Relaxed structures: P-6m2 WC(10-10) on Fm-3m TaN(100)

5 cells of WC(10-10) on 4 of TaN(100), with [2-423] along [011]; the film is strained by −2.0% and −4.5% in the plane and +1.9% along its normal. The learned potential PET-MAD placed the film on the substrate, for up to three pairs of terminations. DFT then relaxed up to 6 Å on each side of the interface, with the rest of the substrate held and the rest of the film rigid, and the same atoms of each slab alone.

The strained slab of P-6m2 WC(10-10) alone (25 C and 25 W atoms), relaxed in r2SCAN+rVV10:
50
Lattice="6.2063 0 0 0 6.2063 0 0 0 24" pbc="T T F"
C 2.585 0.378 6.551
C 5.067 1.619 6.551
C 1.344 2.86 6.551
C 3.826 4.101 6.551
C 0.102 5.343 6.551
W 0.723 0.998 7.221
W 3.205 2.24 7.221
W 5.688 3.481 7.221
W 1.964 4.722 7.221
W 4.447 5.963 7.221
C 3.826 0.998 8.937
C 0.102 2.239 8.937
C 2.585 3.481 8.937
C 5.067 4.722 8.937
C 1.343 5.963 8.937
W 5.688 0.378 9.803
W 1.964 1.619 9.803
W 4.447 2.86 9.803
W 0.723 4.101 9.803
W 3.205 5.343 9.803
C 2.586 0.377 11.497
C 5.068 1.619 11.497
C 1.344 2.86 11.497
C 3.827 4.101 11.497
C 0.103 5.342 11.497
W 0.721 0.999 12.37
W 3.204 2.24 12.37
W 5.686 3.481 12.37
W 1.962 4.723 12.37
W 4.445 5.964 12.37
C 3.823 0.997 14.063
C 0.099 2.239 14.063
C 2.582 3.48 14.063
C 5.064 4.721 14.063
C 1.341 5.963 14.063
W 5.685 0.378 14.942
W 1.961 1.619 14.942
W 4.444 2.861 14.942
W 0.72 4.102 14.942
W 3.202 5.343 14.942
C 2.579 0.375 16.639
C 5.061 1.616 16.639
C 1.337 2.857 16.639
C 3.82 4.098 16.639
C 0.096 5.34 16.639
W 0.718 0.997 17.437
W 3.2 2.238 17.437
W 5.683 3.48 17.437
W 1.959 4.721 17.437
W 4.442 5.962 17.437
